Relaxed structures: NbSi2 on CdSe(10-10)

The contact is strained to fit the semiconductor's face, in one or more orientations, and the learned potential PET-MAD chose the terminations. DFT then relaxed each cell, with the semiconductor's middle held.

A periodic cell with two interfaces (Cd22Nb26Se28Si48), relaxed in r2SCAN:
124
Lattice="4.3461 7.0889 0 -4.3461 7.0889 0 3.8787 3.6261 41.7558" pbc="T T T"
Se 0 0.879 0.627
Cd 0 3.544 0.627
Se 0 7.968 0.627
Cd 0 10.633 0.627
Se 0 4.424 3.136
Cd 0 7.088 3.136
Cd 4.346 7.089 3.136
Se 0 11.513 3.136
Cd 2.173 3.544 4.391
Se -2.173 7.968 4.391
Se 2.173 7.968 4.391
Cd 2.173 10.633 4.391
Cd 2.271 7.067 6.882
Cd -2.365 7.157 6.912
Se 2.234 11.569 6.89
Se 2.295 4.385 6.961
Cd 0.161 10.339 7.883
Se -0.022 7.751 8.044
Cd 0.043 3.524 8.118
Se 4.274 8.021 8.242
Se 0.622 4.909 10.58
Se 1.045 10.322 10.628
Cd 0.279 7.654 10.734
Se -2.479 8.806 10.987
Se 4.158 6.404 11.059
Nb -1.346 11.196 11.226
Nb 0.823 5.296 13.228
Si 3.582 5.414 13.249
Nb 5.156 7.628 13.194
Si -1.939 9.83 13.228
Si -0.625 7.599 13.342
Si 2.221 7.631 13.298
Nb 0.786 9.942 13.254
Si 3.523 9.936 13.263
Si 2.429 12.368 13.278
Nb 0.829 2.884 15.383
Si 2.237 5.193 15.399
Si -0.632 5.291 15.402
Si -2.071 7.537 15.399
Si 3.666 7.708 15.373
Si 2.256 9.956 15.407
Si -0.617 10.057 15.409
Nb 0.796 12.357 15.392
Nb 0.813 7.626 15.51
Si 1.629 4.077 17.583
Si -0.03 6.43 17.621
Nb 2.996 6.44 17.58
Nb -1.369 8.807 17.582
Si 1.66 8.819 17.621
Si 4.35 8.803 17.57
Si -0.003 11.171 17.59
Nb 2.991 11.169 17.601
Si 1.622 13.53 17.58
Si 2.313 2.953 19.778
Si 3.666 5.211 19.778
Nb 0.82 5.26 19.79
Si -0.672 7.575 19.786
Nb 5.162 7.627 19.782
Si 2.309 7.678 19.785
Si 3.671 9.934 19.783
Nb 0.813 9.992 19.791
Si 2.311 12.407 19.785
Nb 5.169 9.992 21.949
Nb 0.813 12.35 21.95
Si 2.314 5.212 21.962
Nb 0.818 7.628 21.958
Si 3.672 7.679 21.955
Si 2.31 9.935 21.957
Si -0.678 10.043 21.962
Si 3.671 12.408 21.956
Si 2.308 14.665 21.954
Si 4.321 8.821 24.119
Nb 2.989 11.172 24.139
Si 1.662 13.522 24.119
Si 1.635 4.084 24.152
Si 0.013 6.444 24.161
Nb 2.983 6.443 24.158
Nb -1.344 8.81 24.158
Si 1.628 8.806 24.169
Si 0.002 11.17 24.156
Nb 5.164 7.629 26.233
Si 2.253 2.972 26.333
Si 3.733 5.198 26.341
Nb 0.833 5.27 26.348
Si -0.644 7.542 26.342
Si 3.724 9.959 26.332
Si 2.26 12.384 26.334
Si 2.308 7.713 26.362
Nb 0.801 9.98 26.354
Si 3.742 7.634 28.434
Si 2.26 14.694 28.399
Si 2.389 5.427 28.494
Nb 0.825 7.635 28.543
Si -0.767 9.841 28.517
Si 2.453 9.944 28.476
Nb 5.194 9.943 28.488
Nb 0.805 12.386 28.506
Si 3.54 12.369 28.459
Nb 2.98 4.123 30.512
Se 1.776 6.395 30.692
Se -0.215 8.831 30.761
Cd 5.754 7.684 31.041
Se 4.94 10.319 31.114
Se 1.001 12.055 31.17
Se 1.78 8.099 33.501
Cd 1.641 10.688 33.634
Se 6.075 7.815 33.73
Cd 5.87 10.399 33.883
Se 3.737 4.459 34.796
Cd 4.083 14.324 34.844
Cd 3.77 7.143 34.876
Se 3.803 11.646 34.861
Se 3.879 8.05 37.365
Cd -0.467 10.715 37.365
Cd 3.879 10.715 37.365
Se 3.879 15.139 37.365
Cd 1.706 7.17 38.619
Se 1.706 11.594 38.619
Se 6.052 11.594 38.619
Cd 1.706 14.259 38.619
Se 1.706 8.05 41.129
Se 6.052 8.05 41.129
Cd 1.706 10.715 41.129
Cd 6.052 10.715 41.129
